Relaxed surfaces of Cr2Ni2Mn2O9 (P-3c1)

Miller indices refer to the conventional cell with roughly a = 5.0 Å, c = 13.4 Å. A slab's termination, or an adsorbate's site, needn't be the most stable one. Unless it was free, the lattice is the bulk crystal's, which may come from another functional.

A (01-12) slab (12 Cr, 12 Mn, 12 Ni and 54 O atoms), relaxed in r2SCAN+U:
90
Lattice="4.9561 0 0 0 15.9367 0 0 0 23.819" pbc="T T F"
O 4.195 2.252 7.235
O 3.263 4.932 7.162
O 4.067 7.507 7.229
O 3.239 10.22 7.235
O 4.171 12.9 7.163
O 3.367 15.475 7.229
Mn 4.889 4.015 7.527
Mn 2.545 11.984 7.527
Ni 2.488 1.381 7.571
Ni 4.946 9.349 7.572
Cr 2.673 6.569 7.685
Cr 4.761 14.538 7.685
O 0.943 5.585 8.129
O 1.535 13.554 8.128
O 0.883 0.17 8.21
O 1.384 2.866 8.187
O 1.595 8.138 8.21
O 1.094 10.834 8.188
Mn 4.902 1.802 8.957
Ni 2.457 4.293 9.022
Cr 0.047 7.107 8.967
Mn 2.532 9.77 8.957
Ni 0.021 12.261 9.022
Cr 2.431 15.076 8.966
O 3.244 0.934 9.429
O 4.201 3.461 9.424
O 3.28 6.241 9.449
O 4.19 8.902 9.429
O 3.234 11.429 9.424
O 4.154 14.21 9.449
O 0.765 1.747 10.747
O 0.83 7.089 10.746
O 1.713 9.715 10.748
O 1.648 15.058 10.746
O 1.754 4.486 10.872
O 0.724 12.454 10.872
Cr 2.46 0.931 11.221
Ni 4.936 3.637 11.194
Mn 2.466 6.255 11.218
Cr 0.018 8.899 11.221
Ni 2.498 11.605 11.194
Mn 0.013 14.223 11.218
O 3.874 5.14 11.909
O 3.374 7.797 11.851
O 3.561 13.108 11.909
O 4.06 15.765 11.851
O 3.374 2.484 11.968
O 4.06 10.452 11.968
Cr 0.018 1.381 12.598
Mn 2.466 4.026 12.601
Ni 4.936 6.643 12.625
Cr 2.46 9.349 12.598
Mn 0.013 11.994 12.601
Ni 2.498 14.612 12.625
O 1.754 5.794 12.947
O 0.724 13.763 12.947
O 1.713 0.565 13.071
O 0.83 3.191 13.073
O 0.765 8.534 13.072
O 1.648 11.159 13.073
O 4.19 1.378 14.39
O 3.28 4.039 14.37
O 4.201 6.819 14.395
O 3.244 9.346 14.39
O 4.154 12.007 14.37
O 3.234 14.788 14.395
Ni 2.457 5.987 14.797
Ni 0.021 13.956 14.797
Mn 2.532 0.51 14.862
Cr 0.047 3.173 14.852
Mn 4.902 8.479 14.862
Cr 2.431 11.141 14.853
O 1.595 2.142 15.609
O 1.384 7.414 15.632
O 0.883 10.111 15.609
O 1.094 15.383 15.631
O 0.943 4.695 15.69
O 1.535 12.663 15.691
Cr 2.673 3.711 16.134
Cr 4.761 11.679 16.134
Ni 4.946 0.931 16.247
Ni 2.488 8.9 16.248
Mn 4.889 6.265 16.292
Mn 2.545 14.233 16.292
O 3.239 0.06 16.584
O 4.067 2.773 16.59
O 4.195 8.029 16.584
O 3.367 10.742 16.59
O 3.263 5.348 16.657
O 4.171 13.317 16.656

A (0001) slab (4 Cr, 4 Mn, 4 Ni and 18 O atoms, net moment 2 μB), relaxed in r2SCAN+U with the first 12 atoms held:
30
Lattice="4.9561 0 0 -2.478 4.2921 0 0 0 27.2303" pbc="T T F"
Cr 2.478 1.431 11.173
Cr 0 2.861 11.5
O 3.282 0.08 12.45
O 0.906 1.409 12.45
O 3.245 2.803 12.45
Mn 0 0 13.377
Ni 2.478 1.431 13.854
O 1.409 0 14.693
O -0.705 1.221 14.693
O 1.773 3.071 14.693
Ni 0 2.861 15.533
Mn 0 0 16.01
Ni 2.478 1.431 7.611
O 0.681 1.331 8.035
O -1.666 3.037 8.035
O 0.985 4.217 8.035
Ni 0 2.861 8.95
Mn 0 0 9.139
O -0.759 1.493 10.222
O 1.565 2.889 10.222
O -0.806 4.203 10.222
O 0.756 1.454 16.966
O -1.596 2.91 16.966
O 0.841 4.219 16.966
Cr 2.478 1.431 17.993
Cr 0 2.861 18.192
O 1.856 0.015 19.189
O 4.015 1.6 19.189
O 1.563 2.677 19.189
Mn 0 0 19.542

A (10-14) slab (16 Cr, 16 Mn, 16 Ni and 72 O atoms), relaxed in r2SCAN+U:
120
Lattice="4.9561 0 0 0 21.7955 0 0 0 24.8752" pbc="T T F"
O 1.013 9.713 7.198
O 0.918 2.183 7.335
O 4.024 13.1 7.355
O 1.712 4.914 7.943
O 3.185 8.618 7.866
O 1.901 19.598 7.871
O 3.23 15.807 7.955
O 3.269 1.269 8.074
O 1.648 12.168 8.076
Cr 2.364 3.127 8.207
Mn 2.444 10.315 8.151
Cr 2.564 14.008 8.228
Ni 2.473 6.883 8.304
Ni 2.499 17.784 8.329
Mn 2.477 21.31 8.336
Ni 4.95 9.001 8.609
Cr 4.889 1.784 8.666
Mn 0.057 5.338 8.72
Cr 0.043 12.637 8.667
Mn 4.901 16.211 8.718
O 4.154 3.619 8.824
O 0.78 14.496 8.849
Ni 0.147 19.834 8.755
O 0.657 0.003 8.897
O 0.674 7.173 8.946
O 4.189 10.902 8.939
O 4.311 18.057 8.917
O 3.548 6.171 9.739
O 1.414 17.06 9.748
O 1.528 2.54 9.801
O 3.41 13.431 9.819
O 3.498 20.646 9.808
O 1.522 9.784 9.87
O 4.175 1.52 10.613
O 4.142 8.756 10.641
O 0.768 12.408 10.62
O 0.809 19.647 10.645
O 0.733 5.266 10.658
O 4.223 16.155 10.668
Mn 4.954 6.994 10.801
Cr 4.933 10.612 10.806
Mn 0.002 17.866 10.815
Cr 0.019 21.532 10.803
Ni 0.01 3.452 10.888
Ni 4.942 14.33 10.891
Mn 2.498 2.018 11.406
Ni 2.496 5.612 11.357
Cr 2.46 9.279 11.417
Mn 2.452 12.892 11.408
Ni 2.46 16.492 11.371
Cr 2.514 20.172 11.431
O 1.767 0.262 11.515
O 1.676 7.523 11.607
O 3.202 11.155 11.555
O 3.285 18.408 11.615
O 3.199 3.79 11.676
O 1.755 14.676 11.688
O 1.085 2.828 12.432
O 4.066 6.496 12.413
O 3.87 13.716 12.443
O 0.88 17.377 12.421
O 0.889 10.047 12.462
O 4.076 20.962 12.454
O 3.2 1.868 13.187
O 1.757 12.753 13.2
O 1.754 5.389 13.321
O 3.28 9.02 13.269
O 1.671 19.931 13.26
O 3.189 16.281 13.36
Cr 2.442 18.168 13.444
Ni 2.496 0.052 13.504
Mn 2.504 3.652 13.468
Cr 2.496 7.265 13.459
Ni 2.46 10.932 13.519
Mn 2.457 14.526 13.47
Ni 0.014 2.214 13.984
Ni 4.946 13.091 13.987
Cr 0.023 5.932 14.069
Mn 0.002 9.549 14.074
Cr 4.937 16.807 14.073
Mn 4.954 20.473 14.06
O 0.733 0.389 14.208
O 0.813 7.788 14.234
O 4.223 11.278 14.218
O 4.147 18.692 14.23
O 4.187 4.136 14.255
O 0.781 15.024 14.262
O 3.434 6.759 15.005
O 1.546 3.113 15.057
O 1.408 10.373 15.136
O 3.428 14.003 15.074
O 1.457 17.693 15.067
O 3.542 21.279 15.127
O 0.767 5.642 15.936
O 4.282 9.37 15.929
O 4.176 2.047 16.026
O 4.299 16.541 15.978
O 0.646 20.283 15.959
O 0.802 12.925 16.051
Ni 4.809 18.505 16.12
Mn 0.055 0.333 16.157
Cr 4.913 3.907 16.209
Mn 4.899 11.206 16.156
Cr 0.067 14.76 16.21
Ni 0.006 7.543 16.266
Mn 2.478 17.03 16.54
Ni 2.457 20.556 16.546
Cr 2.392 2.535 16.647
Ni 2.483 9.661 16.571
Mn 2.512 6.228 16.724
Cr 2.592 13.417 16.668
O 3.309 4.376 16.8
O 1.687 15.275 16.801
O 1.726 0.737 16.921
O 3.244 11.63 16.932
O 1.772 7.926 17.009
O 3.055 18.741 17.005
O 0.932 3.444 17.521
O 4.038 14.36 17.54
O 3.943 6.83 17.677

A (01-13) slab (16 Cr, 16 Mn, 16 Ni and 72 O atoms), relaxed in r2SCAN+U:
120
Lattice="4.9561 0 0 -2.478 18.6035 0 0 0 26.9449" pbc="T T F"
O 0.734 6.536 7.092
Mn 0.08 8.307 7.211
O -0.769 9.968 7.451
O 1.578 3.848 7.64
O 0.219 12.961 7.63
Ni 2.416 5.706 7.652
O 0.814 1.294 8.05
O 3.48 7.304 7.982
Cr 0.078 11.439 8.193
Cr 0.205 2.949 8.271
O 4.064 4.684 8.489
Ni 2.571 8.975 8.52
Mn 2.443 0.438 8.612
O 1.698 10.797 8.626
O -0.729 17.278 8.656
O 3.439 2.143 8.875
Mn 0.005 6.348 8.9
O 0.803 8.156 8.972
Ni 2.52 16.438 9.142
O -1.706 14.576 9.201
Cr 2.517 3.771 9.423
O 1.663 5.625 9.538
O 1.414 18.064 9.465
O -0.84 11.866 9.708
Cr -0.085 13.835 9.696
Ni 0.001 0.998 10.038
O 0.901 15.469 10.028
O 0.813 3.011 10.061
O 3.2 9.412 10.303
Mn 2.435 11.198 10.317
Mn -0.035 17.155 10.437
O 1.746 0.293 10.571
O -0.763 6.698 10.639
O 1.547 12.825 10.565
Ni 0.016 8.644 10.725
Cr 2.471 14.548 10.953
O -1.698 16.409 11.081
O 3.31 4.113 11.168
O 1.053 10.241 11.226
Cr 2.485 5.968 11.276
Ni -0.008 11.874 11.632
O -0.751 13.819 11.592
O 1.581 7.648 11.698
O 4.248 1.572 11.795
Mn -0.002 3.35 11.802
O 0.911 5.021 12.14
Mn 2.483 9.29 12.099
O 3.183 11.092 12.085
O 0.769 17.468 12.215
Ni 2.466 0.801 12.282
Cr 0.006 6.702 12.539
O 1.405 2.423 12.701
O -0.802 8.56 12.659
O 1.655 14.894 12.739
Cr 2.46 16.758 12.833
Ni 2.478 4.015 13.108
O 3.247 5.985 13.138
Mn 0.009 14.197 13.324
O -1.579 18.429 13.268
O 0.721 12.376 13.385
Mn -0.009 1.436 13.621
O 4.235 3.257 13.56
O -0.899 15.807 13.677
O 1.709 9.647 13.807
Ni 2.478 11.618 13.837
Cr 0.019 17.478 14.113
O 3.302 0.739 14.206
O -1.404 13.21 14.244
O 0.803 7.073 14.286
Cr -0.005 8.931 14.406
Ni 2.491 14.831 14.663
O 1.709 16.768 14.73
Mn 2.473 6.343 14.846
O -0.911 10.611 14.806
O 1.774 4.541 14.86
Mn 0.002 12.283 15.143
O 3.375 7.984 15.247
O 0.708 14.061 15.151
Ni 0.008 3.759 15.313
O 0.752 1.814 15.353
O 3.903 5.392 15.719
Cr 2.471 9.665 15.669
O 1.647 11.52 15.777
O -0.779 17.827 15.864
Cr 2.485 1.085 15.992
Ni -0.015 6.989 16.22
O 0.763 8.935 16.306
O 3.41 2.808 16.381
O -1.746 15.34 16.374
Mn 2.514 17.082 16.508
Mn 2.521 4.435 16.628
O 1.756 6.221 16.642
O 4.056 0.163 16.917
O -0.813 12.622 16.884
Ni 0 14.634 16.907
Cr 0.086 1.798 17.249
O 0.84 3.767 17.237
O 3.294 10.008 17.407
Cr 2.439 11.861 17.522
O 1.064 16.173 17.48
O 1.707 1.057 17.744
Ni -0.042 17.799 17.803
O -0.803 7.477 17.973
Mn -0.005 9.285 18.045
O 1.518 13.489 18.071
O 3.258 4.835 18.319
Mn 2.514 15.195 18.333
O -1.749 16.958 18.289
Ni 2.386 6.658 18.425
O 0.892 10.949 18.456
Cr -0.204 12.684 18.674
Cr -0.078 4.193 18.752
O -0.813 14.339 18.895
O 1.476 8.329 18.963
O -0.219 2.671 19.314
Ni 2.54 9.926 19.293
O 3.379 11.785 19.305
O 0.769 5.665 19.494
Mn -0.079 7.325 19.734
O -0.734 9.097 19.853
